Relaxed structures from a DFT study of interstitial F in a stack of monoclinic HfO2(010) between TiN(001) electrodes with 3.7 more O per nm²

They can include metastable forms and reference structures, such as a clean host or a free molecule. Learned potentials proposed many of the starting structures, and made any amorphous part.

A periodic cell (FHf56N60O120Ti60), relaxed in r2SCAN:
297
Lattice="10.59 0 0 3.6134 10.0883 0 -0.6001 1.0899 30.2853" pbc="T T T"
N 8.734 0.371 0.049
N 4.651 1.231 0.103
N 11.121 2.081 0.102
N 7.003 2.907 0.099
N 2.912 3.768 0.065
N 9.375 4.558 0.12
N 11.774 6.233 0.077
N 7.638 7.111 0.091
N 3.503 7.989 0.064
N 9.996 8.767 0.133
N 5.89 9.68 0.091
N 5.283 5.456 0.154
N 6.7 0.808 2.114
N 2.585 1.658 2.113
N 9.066 2.485 2.114
N 4.949 3.329 2.115
N 11.438 4.167 2.116
N 7.32 5.011 2.139
N 3.216 5.865 2.111
N 9.689 6.673 2.111
N 5.578 7.557 2.1
N 12.05 8.363 2.103
N 7.946 9.216 2.135
N 3.826 10.066 2.1
Ti 8.756 0.376 2.159
Ti 4.647 1.214 2.181
Ti 11.117 2.077 2.159
Ti 7.008 2.92 2.184
Ti 2.892 3.762 2.169
Ti 9.38 4.574 2.182
Ti 5.277 5.448 2.193
Ti 11.75 6.254 2.18
Ti 7.631 7.115 2.189
Ti 3.516 7.978 2.172
Ti 9.993 8.78 2.187
Ti 5.885 9.655 2.173
Ti 4.949 3.328 4.242
Ti 5.577 7.55 4.232
Ti 12.046 8.381 4.236
N 8.753 0.387 4.265
Ti 6.701 0.804 4.26
N 4.641 1.229 4.269
Ti 2.579 1.658 4.272
N 11.119 2.071 4.269
Ti 9.069 2.479 4.258
N 7.009 2.907 4.274
N 2.897 3.757 4.261
Ti 11.437 4.165 4.292
N 9.377 4.584 4.268
Ti 7.318 4.999 4.283
N 5.265 5.437 4.271
Ti 3.214 5.861 4.25
N 11.742 6.274 4.261
Ti 9.681 6.683 4.254
N 7.629 7.112 4.261
N 3.518 7.964 4.256
N 9.996 8.791 4.271
Ti 7.944 9.221 4.279
N 5.885 9.641 4.261
Ti 3.826 10.069 4.271
Ti 5.262 5.437 6.342
Ti 11.74 6.294 6.341
Ti 7.616 7.103 6.337
Ti 3.516 7.963 6.339
Ti 5.887 9.626 6.347
Ti 8.754 0.377 6.369
N 6.695 0.802 6.415
Ti 4.631 1.241 6.357
N 2.58 1.653 6.428
Ti 11.122 2.084 6.38
N 9.069 2.483 6.427
Ti 7.003 2.898 6.36
N 4.949 3.333 6.391
Ti 2.906 3.772 6.351
N 11.437 4.186 6.419
Ti 9.373 4.578 6.352
N 7.314 4.995 6.423
N 3.206 5.872 6.405
N 9.678 6.683 6.407
N 5.573 7.537 6.38
N 12.045 8.378 6.398
Ti 9.996 8.784 6.353
N 7.942 9.219 6.415
N 3.829 10.062 6.415
N 8.755 0.371 8.411
N 4.631 1.226 8.445
N 7.001 2.873 8.43
N 2.904 3.786 8.397
N 9.392 4.563 8.447
N 5.257 5.446 8.437
N 11.715 6.322 8.438
N 7.609 7.091 8.374
N 3.514 7.973 8.379
N 9.977 8.774 8.441
N 5.889 9.646 8.431
N 0.55 2.098 8.534
Ti 6.725 0.853 8.59
Ti 2.552 1.6 8.557
Ti 9.14 2.506 8.644
Ti 11.491 4.275 8.561
Ti 7.284 4.931 8.611
Ti 3.243 5.966 8.629
Ti 9.612 6.626 8.578
Ti 7.966 9.256 8.585
Ti 3.797 9.966 8.601
Ti 4.851 3.353 8.652
Ti 5.669 7.519 8.659
Ti 11.953 8.353 8.718
O 4.812 3.326 10.444
O 9.241 6.595 10.445
O 5.767 7.645 10.442
O 7.001 0.92 10.507
O 1.218 4.354 10.501
O 7.302 4.528 10.473
O 3.225 6.372 10.47
O 8.143 9.293 10.504
O 3.563 9.773 10.505
O 2.333 1.533 10.599
O 9.324 2.286 10.553
O 11.66 8.537 10.571
Hf 0.669 2.55 11.27
Hf 6.4 2.702 11.437
Hf 9.731 8.297 11.461
Hf 4.253 8.073 11.63
Hf 12.4 10.409 11.641
Hf 7.028 10.448 11.915
Hf 2.623 5.205 12.013
Hf 8.103 5.524 12.041
O 5.086 1.411 12.383
O 10.43 1.365 12.631
O 4.149 6.494 12.834
O 9.58 6.737 12.836
O 5.57 9.155 12.836
O 7.706 1.637 12.944
O 6.643 4.078 12.943
O 2.864 9.038 12.944
O 10.928 9.224 12.875
O 1.241 3.829 12.966
O 8.289 9.098 13.038
O 3.875 4.052 13.09
O 9.173 4.198 13.082
O 12.184 6.443 13.183
O 6.876 6.593 13.183
O 2.526 1.449 13.389
Hf 5.326 5.331 14.046
Hf 10.613 5.363 14.033
Hf 9.665 10.466 13.958
Hf 0.714 0.553 14.225
Hf 12.337 8.146 14.447
Hf 7.972 3.034 14.529
Hf 7.019 8.178 14.489
Hf 2.772 3.124 14.567
O 6.026 2.198 14.792
O 9.509 1.748 15.142
O 5.397 7.08 15.207
O 10.708 7.085 15.228
O 11.116 9.609 15.439
O 1.281 2.011 15.503
O 1.457 4.534 15.53
O 6.768 4.579 15.55
O 3.171 9.46 15.523
O 8.496 9.586 15.519
O 4.154 4.495 15.606
O 9.394 4.456 15.6
O 5.836 9.55 15.58
O 2.748 7.045 15.842
O 8.034 7.112 15.879
O 3.761 2.039 15.96
O 7.657 2.285 16.562
Hf 5.522 3.023 16.609
Hf 10.647 3.165 16.605
Hf 4.406 8.164 16.613
Hf 9.719 8.204 16.594
Hf 12.356 10.67 16.796
Hf 2.729 5.384 17.043
Hf 7.129 10.454 17.048
Hf 7.985 5.394 17.052
O 10.384 1.497 17.732
O 9.669 6.501 17.747
O 5.299 1.378 17.801
O 4.356 6.488 17.787
O 10.955 9.184 18.038
O 1.273 4.043 18.071
O 3.019 9.11 18.126
O 5.66 9.073 18.103
O 3.925 4.004 18.198
O 9.219 4.048 18.231
O 6.568 4.066 18.176
O 8.31 9.052 18.174
O 2.534 1.442 18.476
O 1.729 6.499 18.477
O 7.014 6.489 18.496
F 8.042 1.317 18.8
Hf 4.414 10.468 19.148
Hf 5.297 5.405 19.198
Hf 10.625 5.446 19.19
Hf 9.722 10.397 19.274
Hf 2.619 3.149 19.616
Hf 7.024 8.187 19.623
Hf 12.361 8.24 19.566
Hf 7.922 3.272 19.703
O 0.871 2.099 20.31
O 6.218 2.1 20.326
O 10.626 7.165 20.303
O 5.346 7.12 20.354
O 1.39 4.541 20.739
O 4.043 4.546 20.698
O 9.332 4.587 20.716
O 3.175 9.617 20.656
O 5.806 9.595 20.736
O 8.462 9.587 20.686
O 6.692 4.553 20.802
O 11.123 9.588 20.756
O 2.694 7.149 21.048
O 3.545 2.079 21.075
O 8.843 2.139 21.114
O 7.993 7.141 21.096
Hf 5.239 3.152 21.79
Hf 10.557 3.156 21.782
Hf 4.381 8.212 21.754
Hf 9.7 8.184 21.792
Hf 2.642 5.431 22.201
Hf 7.066 10.456 22.215
Hf 12.391 10.494 22.216
Hf 7.942 5.467 22.261
O -0.107 1.471 22.974
O 5.137 1.487 22.973
O 4.314 6.516 22.961
O 9.628 6.525 22.99
O 1.219 4.012 23.289
O 3.842 4.026 23.3
O 6.487 4.044 23.327
O 9.175 4.075 23.344
O 2.995 9.095 23.284
O 5.641 9.06 23.26
O 8.294 9.091 23.27
O 10.96 9.081 23.273
O 7.802 1.515 23.597
O 1.633 6.504 23.586
O 2.5 1.415 23.679
O 6.952 6.512 23.659
Hf 9.77 10.47 24.323
Hf 5.269 5.438 24.365
Hf 10.614 5.404 24.391
Hf 4.423 10.397 24.377
Hf 2.62 3.108 24.796
Hf 7.928 3.216 24.798
Hf 7.096 8.239 24.823
Hf 12.376 8.18 24.794
O 10.776 7.109 25.646
O 6.414 1.947 25.703
O 5.485 7.017 25.652
O 8.582 9.536 25.739
O 1.051 1.825 25.828
O 3.999 4.469 25.774
O 3.245 9.331 25.795
O 11.203 9.691 25.838
O 1.356 4.348 25.892
O 9.368 4.577 25.875
O 5.812 9.524 25.859
O 9.039 2.099 26.04
O 2.788 6.8 25.98
O 8.212 7.087 26.027
O 6.694 4.456 26.061
O 3.654 2.033 26.284
Hf 9.78 8.362 26.829
Hf 5.221 3.148 26.943
Hf 4.255 7.993 26.858
Hf 10.496 3.153 27.19
Hf 7.943 1.056 27.397
Hf 2.542 5.265 27.381
Hf 8.115 5.588 27.355
Hf 5.931 10.894 27.389
O 9.881 1.277 28.241
O 11.186 5.066 28.214
O 6.329 2.027 28.282
O 1.715 2.615 28.259
O 8.706 3.77 28.274
O 4.147 4.292 28.311
O 5.022 9.119 28.334
O 11.08 9.368 28.297
O 6.513 6.042 28.372
O 3.058 6.98 28.363
O 9.107 7.248 28.365
O 7.522 10.358 28.38
Ti 10.932 5.277 30.106
Ti 3.141 11.134 30.15
Ti 1.954 2.69 30.244
Ti 8.489 3.651 30.242
Ti 6.614 6.122 30.185
Ti 5.015 8.719 30.241
Ti 11.396 9.387 30.239
Ti 7.451 10.29 30.186
Ti 6.131 1.939 30.272
Ti 4.334 4.373 30.275
Ti 2.677 7.01 30.261
Ti 9.054 7.687 30.256

A periodic cell (FHf56N60O120Ti60), relaxed in HSE06:
297
Lattice="10.59 0 0 3.6134 10.0883 0 -0.6001 1.0899 30.2853" pbc="T T T"
Ti 6.758 0.859 0.017
Ti 4.928 3.255 0.022
N 8.74 0.362 0.111
N 4.666 1.219 0.142
N 11.134 2.064 0.137
N 7.014 2.892 0.142
N 2.932 3.753 0.117
N 11.788 6.223 0.112
N 7.65 7.097 0.124
N 3.512 7.976 0.101
N 5.894 9.662 0.14
N 9.392 4.548 0.169
N 5.293 5.447 0.191
N 10.008 8.752 0.172
N 6.716 0.797 2.123
N 2.597 1.642 2.115
N 9.082 2.477 2.119
N 4.963 3.317 2.123
N 11.457 4.157 2.12
N 3.23 5.856 2.122
N 9.705 6.658 2.12
N 5.592 7.546 2.111
N 12.062 8.348 2.113
N 7.963 9.202 2.15
N 3.835 10.052 2.112
Ti 8.773 0.36 2.204
Ti 4.659 1.197 2.216
Ti 11.13 2.064 2.199
Ti 7.027 2.915 2.221
Ti 2.903 3.753 2.207
Ti 9.403 4.572 2.222
N 7.334 4.999 2.153
Ti 5.286 5.444 2.225
Ti 11.769 6.239 2.22
Ti 7.648 7.102 2.22
Ti 3.523 7.968 2.211
Ti 10.014 8.759 2.222
Ti 5.89 9.635 2.209
Ti 4.965 3.311 4.249
Ti 5.601 7.539 4.245
Ti 12.061 8.376 4.25
N 8.768 0.378 4.271
Ti 6.712 0.794 4.271
N 4.657 1.218 4.269
Ti 2.602 1.643 4.266
N 11.136 2.059 4.268
Ti 9.082 2.466 4.252
N 7.025 2.895 4.277
N 2.916 3.744 4.261
Ti 11.457 4.15 4.286
N 9.393 4.573 4.276
Ti 7.327 4.986 4.294
N 5.283 5.424 4.274
Ti 3.239 5.847 4.272
N 11.759 6.263 4.27
Ti 9.688 6.678 4.265
N 7.645 7.101 4.266
N 3.535 7.952 4.264
N 10.011 8.781 4.278
Ti 7.961 9.214 4.289
N 5.902 9.63 4.262
Ti 3.846 10.059 4.283
Ti 8.774 0.373 6.339
Ti 4.656 1.24 6.322
Ti 0.54 2.077 6.334
Ti 7.039 2.892 6.329
Ti 2.912 3.767 6.317
Ti 9.405 4.557 6.328
Ti 5.28 5.423 6.32
Ti 11.748 6.286 6.32
Ti 7.642 7.08 6.315
Ti 3.523 7.953 6.317
Ti 10.025 8.771 6.332
Ti 5.899 9.609 6.317
N 6.717 0.795 6.423
N 2.598 1.64 6.414
N 9.092 2.474 6.423
N 4.964 3.323 6.388
N 11.456 4.178 6.424
N 7.335 4.98 6.429
N 3.222 5.867 6.419
N 9.697 6.669 6.418
N 5.594 7.526 6.385
N 12.06 8.368 6.417
N 7.964 9.208 6.416
N 3.845 10.048 6.418
N 7.635 7.078 8.349
N 8.769 0.373 8.401
N 4.648 1.217 8.395
N 0.575 2.074 8.422
N 7.034 2.863 8.395
N 2.92 3.773 8.365
N 9.416 4.55 8.439
N 5.277 5.428 8.417
N 11.729 6.303 8.429
N 3.534 7.977 8.366
N 9.996 8.773 8.418
N 5.913 9.632 8.395
Ti 2.555 1.576 8.524
Ti 8.001 9.27 8.518
Ti 6.768 0.877 8.551
Ti 4.844 3.338 8.599
Ti 11.528 4.257 8.569
Ti 7.294 4.89 8.563
Ti 3.267 5.966 8.555
Ti 9.621 6.603 8.553
Ti 5.717 7.509 8.599
Ti 3.806 9.953 8.552
Ti 9.2 2.498 8.669
Ti 11.948 8.35 8.687
O 4.796 3.249 10.392
O 3.217 6.402 10.432
O 9.25 6.65 10.43
O 5.802 7.613 10.397
O 7.016 0.991 10.514
O 2.367 1.486 10.49
O 9.475 2.263 10.529
O 1.267 4.255 10.481
O 7.297 4.501 10.463
O 8.195 9.348 10.48
O 3.581 9.805 10.491
O 11.669 8.578 10.561
Hf 0.811 2.498 11.441
Hf 6.358 2.739 11.448
Hf 4.235 8.053 11.478
Hf 9.766 8.351 11.454
Hf 12.413 10.478 11.607
Hf 7.107 10.475 11.859
Hf 2.562 5.295 11.987
Hf 8.058 5.617 11.961
O 5.053 1.501 12.536
O 10.265 1.421 12.723
O 5.626 9.193 12.741
O 4.128 6.542 12.783
O 9.531 6.814 12.819
O 2.946 9.055 12.921
O 10.963 9.295 12.912
O 2.289 1.62 13.043
O 7.652 1.729 12.97
O 1.147 3.973 12.952
O 6.526 4.133 12.951
O 9.091 4.298 13.019
O 8.316 9.163 13.038
O 3.761 4.118 13.077
O 12.145 6.535 13.167
O 6.846 6.62 13.172
Hf 5.241 5.403 14.031
Hf 10.55 5.459 14.021
Hf 4.384 10.423 14.017
Hf 9.712 10.518 14.041
Hf 7.912 3.236 14.443
Hf 2.585 3.16 14.478
Hf 7.05 8.187 14.474
Hf 12.321 8.23 14.451
O 0.912 2.08 15.098
O 6.215 2.123 15.143
O 5.384 7.12 15.187
O 10.694 7.141 15.22
O 1.393 4.546 15.54
O 9.34 4.557 15.522
O 3.149 9.542 15.453
O 5.814 9.584 15.484
O 8.481 9.598 15.524
O 4.063 4.502 15.572
O 6.705 4.557 15.564
O 11.122 9.624 15.555
O 3.555 2.03 15.83
O 8.878 2.077 15.788
O 2.716 7.091 15.833
O 8.023 7.125 15.868
Hf 10.567 3.145 16.558
Hf 4.364 8.192 16.608
Hf 9.698 8.213 16.616
Hf 5.259 3.117 16.65
Hf 2.651 5.426 17.052
Hf 7.94 5.422 17.066
Hf 7.015 10.466 17.054
Hf 12.38 10.561 17.095
O 0.065 1.35 17.465
O 4.334 6.484 17.748
O 4.963 1.473 17.826
O 9.63 6.492 17.759
O 7.413 1.662 18.07
O 1.207 4.036 18.073
O 9.152 3.997 18.142
O 6.481 4.1 18.094
O 3.001 9.014 18.109
O 5.632 9.081 18.07
O 8.283 9.082 18.131
O 10.95 9.13 18.111
O 3.841 4.035 18.175
O 2.464 1.434 18.522
O 6.984 6.512 18.489
O 12.282 6.488 18.494
Hf 9.676 10.471 19.137
Hf 5.283 5.421 19.202
Hf 10.584 5.414 19.197
Hf 4.333 10.495 19.188
F 9.233 1.012 19.258
Hf 2.568 3.139 19.63
Hf 7.879 3.052 19.59
Hf 7.011 8.214 19.625
Hf 12.336 8.208 19.639
O 6.188 2.042 20.331
O 0.827 2.106 20.341
O 10.633 7.135 20.329
O 5.352 7.114 20.359
O 4.033 4.526 20.691
O 6.687 4.486 20.736
O 9.331 4.554 20.672
O 3.191 9.496 20.741
O 5.793 9.584 20.741
O 8.44 9.584 20.654
O 1.371 4.524 20.76
O 11.097 9.591 20.757
O 3.524 2.085 21.09
O 2.697 7.085 21.071
O 7.986 7.131 21.071
O 8.717 2.217 21.276
Hf 5.239 3.142 21.779
Hf 10.506 3.16 21.813
Hf 4.387 8.171 21.787
Hf 9.676 8.198 21.769
Hf 2.629 5.398 22.222
Hf 7.94 5.426 22.194
Hf 7.066 10.453 22.203
Hf 12.373 10.483 22.222
O -0.116 1.448 22.978
O 5.146 1.47 22.968
O 4.3 6.478 22.988
O 9.618 6.508 22.963
O 1.2 4.001 23.318
O 3.842 3.999 23.317
O 6.489 4.021 23.315
O 5.64 9.049 23.274
O 2.989 9.082 23.323
O 8.286 9.083 23.266
O 10.95 9.071 23.279
O 9.162 4.086 23.366
O 1.631 6.483 23.62
O 6.953 6.478 23.641
O 2.497 1.395 23.7
O 7.814 1.466 23.676
Hf 9.76 10.453 24.333
Hf 5.28 5.412 24.367
Hf 10.59 5.418 24.393
Hf 4.418 10.382 24.387
Hf 2.609 3.092 24.807
Hf 7.929 3.195 24.807
Hf 7.091 8.205 24.807
Hf 12.372 8.17 24.808
O 6.415 1.921 25.748
O 5.486 6.993 25.656
O 10.768 7.1 25.663
O 8.572 9.506 25.741
O 4.004 4.451 25.796
O 3.242 9.321 25.819
O 1.054 1.801 25.857
O 1.358 4.323 25.932
O 9.373 4.566 25.901
O 5.804 9.485 25.878
O 11.184 9.661 25.869
O 2.79 6.804 26.017
O 8.204 7.076 26.05
O 9.034 2.11 26.09
O 6.695 4.428 26.077
O 3.655 2.023 26.305
Hf 9.764 8.34 26.847
Hf 4.269 7.992 26.869
Hf 5.218 3.136 26.969
Hf 10.502 3.144 27.221
Hf 7.92 1.034 27.395
Hf 2.556 5.264 27.386
Hf 8.1 5.568 27.362
Hf 5.958 10.871 27.392
O 9.837 1.265 28.291
O 6.348 2.034 28.324
O 1.698 2.545 28.31
O 8.74 3.802 28.328
O 4.137 4.267 28.346
O 11.235 5.043 28.268
O 11.065 9.362 28.34
O 6.525 6.003 28.427
O 3.078 6.966 28.401
O 9.109 7.222 28.394
O 5.028 9.11 28.365
O 7.528 10.358 28.432
Ti 10.967 5.267 30.146
Ti 6.611 6.107 30.228
Ti 7.483 10.276 30.227
Ti 3.128 11.117 30.163
Ti 1.945 2.652 30.275
Ti 8.52 3.66 30.278
Ti 2.706 7.012 30.277
Ti 9.06 7.652 30.276
Ti 5.034 8.723 30.267
Ti 11.39 9.359 30.262
